Relaxed crystal structures

CsInCl4 (P42/nmc), relaxed in optB86b-vdW:
{"group": "P4_2/nmc", "origin": 2, "cell": {"a": 7.127, "c": 8.701}, "sites": [["Cs", "2a", 0.75, 0.25, 0.75], ["In", "2b", 0.75, 0.25, 0.25], ["Cl", "8g", 0.25, 0.0212, 0.5903]]}

InTaO4 (P2/c), relaxed in optB86b-vdW:
{"group": "P2/c", "cell": {"a": 4.854, "b": 5.83, "c": 5.188, "beta": 91.28}, "sites": [["In", "2f", 0.5, 0.6774, 0.25], ["Ta", "2e", 0, 0.1727, 0.25], ["O", "4g", 0.2151, 0.8982, 0.4369], ["O", "4g", 0.2587, 0.3807, 0.401]]}

InPO4 (Cmcm), relaxed in optB86b-vdW:
{"group": "Cmcm", "cell": {"a": 5.368, "b": 8.005, "c": 6.831}, "sites": [["In", "4a", 0, 0, 0], ["P", "4c", 0, 0.3551, 0.25], ["O", "8f", 0, 0.2569, 0.0585], ["O", "8g", 0.239, 0.4706, 0.25]]}

In4AlF7 (I-4), relaxed in optB86b-vdW:
{"group": "I-4", "cell": {"a": 6.354, "c": 12.133}, "sites": [["In", "8g", 0.2588, 0.1321, 0.6347], ["Al", "2a", 0, 0, 0], ["F", "2b", 0, 0, 0.5], ["F", "4e", 0, 0, 0.1483], ["F", "8g", 0.2785, 0.0838, 0.0003]]}

PbIn3F5 (R32), relaxed in optB86b-vdW:
{"group": "R32", "cell": {"a": 7.776, "c": 9.133}, "sites": [["Pb", "3a", 0, 0, 0], ["In", "9d", 0.5731, 0, 0], ["F", "6c", 0, 0, 0.2734], ["F", "9e", 0.2994, 0, 0.5]]}

Tl2PbInCl5 (C2), relaxed in optB86b-vdW:
{"group": "C2", "cell": {"a": 11.189, "b": 7.8, "c": 6.151, "beta": 98.3}, "sites": [["Pb", "2a", 0, 0, 0], ["In", "2a", 0, 0.4359, 0], ["Tl", "4c", 0.2499, 0.8739, 0.5851], ["Cl", "2b", 0, 0.1248, 0.5], ["Cl", "4c", 0.0573, 0.7001, 0.2724], ["Cl", "4c", 0.2439, 0.5359, 0.8895]]}

In3Ga2Cl7 (R3), relaxed in optB86b-vdW:
{"group": "R3", "cell": {"a": 9.124, "c": 15.259}, "sites": [["In", "9b", 0.4934, 0.0241, 0], ["Ga", "3a", 0, 0, 0.0829], ["Ga", "3a", 0, 0, 0.9266], ["Cl", "9b", 0.1978, 0.9453, 0.1369], ["Cl", "9b", 0.8018, 0.0534, 0.8709], ["Cl", "3a", 0, 0, 0.3543]]}

Tl3In2Cl7 (R3), relaxed in optB86b-vdW:
{"group": "R3", "cell": {"a": 9.487, "c": 15.677}, "sites": [["Tl", "9b", 0.497, 0.0189, 0], ["In", "3a", 0, 0, 0.096], ["In", "3a", 0, 0, 0.9232], ["Cl", "9b", 0.2165, 0.9495, 0.1428], ["Cl", "9b", 0.7877, 0.049, 0.8649], ["Cl", "3a", 0, 0, 0.3395]]}

Tl3In2Cl7 (P1), relaxed in optB86b-vdW:
{"group": "P1", "cell": {"a": 6.058, "b": 8.011, "c": 8.806, "alpha": 65.68, "beta": 68.8, "gamma": 82.45}, "sites": [["Tl", "1a", 0.52, 0.53, 0], ["Tl", "1a", 0.7174, 0.9371, 0.2782], ["Tl", "1a", 0.8687, 0.378, 0.4178], ["In", "1a", 0.3295, 0.065, -0.0754], ["In", "1a", 1.177, 0.9411, 0.7248], ["Cl", "1a", 0.2955, 0.8075, 0.2162], ["Cl", "1a", 0.8583, -0.0517, 0.6095], ["Cl", "1a", 0.0847, 0.277, 1.0594], ["Cl", "1a", 0.7103, 0.2138, 0.856], ["Cl", "1a", 0.3878, 0.6836, 0.6474], ["Cl", "1a", 0.9169, 0.7055, 0.0376], ["Cl", "1a", 0.3858, 0.2321, 0.4188]]}

Tl3In2Cl7 (P-1), relaxed in optB86b-vdW:
{"group": "P-1", "cell": {"a": 5.442, "b": 6.782, "c": 10.918, "alpha": 74.57, "beta": 65.43, "gamma": 88.64}, "sites": [["Tl", "2i", 0.1765, 0.4346, 0.3315], ["Tl", "1f", 0.5, 0, 0.5], ["In", "2i", 0.1006, 0.0626, 0.0836], ["Cl", "2i", 0.1211, 0.9168, 0.3188], ["Cl", "2i", 0.8192, 0.3259, 0.187], ["Cl", "2i", 0.5442, 0.2693, -0.0333], ["Cl", "1h", 0.5, 0.5, 0.5]]}

Tl3In2F7 (P1), relaxed in optB86b-vdW:
{"group": "P1", "cell": {"a": 5.089, "b": 7.419, "c": 8.754, "alpha": 55.96, "beta": 61.04, "gamma": 68.56}, "sites": [["Tl", "1a", 0.52, 0.53, 0], ["Tl", "1a", 0.6879, 0.6684, 0.3616], ["Tl", "1a", 0.9587, 0.0598, 0.4184], ["In", "1a", 0.3799, 0.1228, 0.943], ["In", "1a", 0.1704, 1.1206, 0.7087], ["F", "1a", 0.1704, 0.8448, 0.2143], ["F", "1a", 0.8163, 0.9105, 0.8805], ["F", "1a", 0.054, 0.3562, 0.0376], ["F", "1a", 0.7251, 0.3501, 0.7332], ["F", "1a", 0.3966, 0.8806, 0.6046], ["F", "1a", 0.5403, 1.097, 0.1396], ["F", "1a", 0.2297, 0.3368, 0.4095]]}

Tl3In2F7 (P1), relaxed in optB86b-vdW:
{"group": "P1", "cell": {"a": 5.075, "b": 7.219, "c": 7.563, "alpha": 106.04, "beta": 107.59, "gamma": 104.58}, "sites": [["Tl", "1a", 0, 0, 0], ["Tl", "1a", 0.1813, 0.7012, 0.5769], ["Tl", "1a", 0.6923, 0.1725, 0.4645], ["In", "1a", 0.3482, 0.625, 0.139], ["In", "1a", 0.5665, 0.3888, 0.9157], ["F", "1a", 0.1561, 0.8276, 0.2661], ["F", "1a", 0.3128, 0.339, 0.6111], ["F", "1a", 0.5447, 0.8867, 0.0737], ["F", "1a", 0.5827, 0.1017, 0.7758], ["F", "1a", 0.6408, 0.7424, 0.4455], ["F", "1a", 0.9356, 0.5534, 0.8652], ["F", "1a", 0.992, 0.4004, 0.1665]]}

Tl3In2F7 (Amm2), relaxed in r2SCAN:
{"group": "Amm2", "cell": {"a": 7.19, "b": 4.319, "c": 14.332}, "sites": [["Tl", "2a", 0, 0, 0], ["Tl", "2a", 0, 0, 0.3044], ["Tl", "2b", 0.5, 0, 0.374], ["In", "4c", 0.3079, 0, 0.6544], ["F", "2a", 0, 0, 0.6569], ["F", "4c", 0.2372, 0, 0.1566], ["F", "4c", 0.2472, 0, 0.5077], ["F", "4c", 0.255, 0, 0.8027]]}

Tl3In2F7 (P312), relaxed in optB86b-vdW:
{"group": "P312", "cell": {"a": 6.404, "c": 7.145}, "sites": [["Tl", "1a", 0, 0, 0], ["Tl", "1b", 0, 0, 0.5], ["Tl", "1c", "1/3", "2/3", 0], ["In", "2i", "2/3", "1/3", 0.3028], ["F", "1e", "2/3", "1/3", 0], ["F", "6l", 0.3363, 0.01, 0.7522]]}
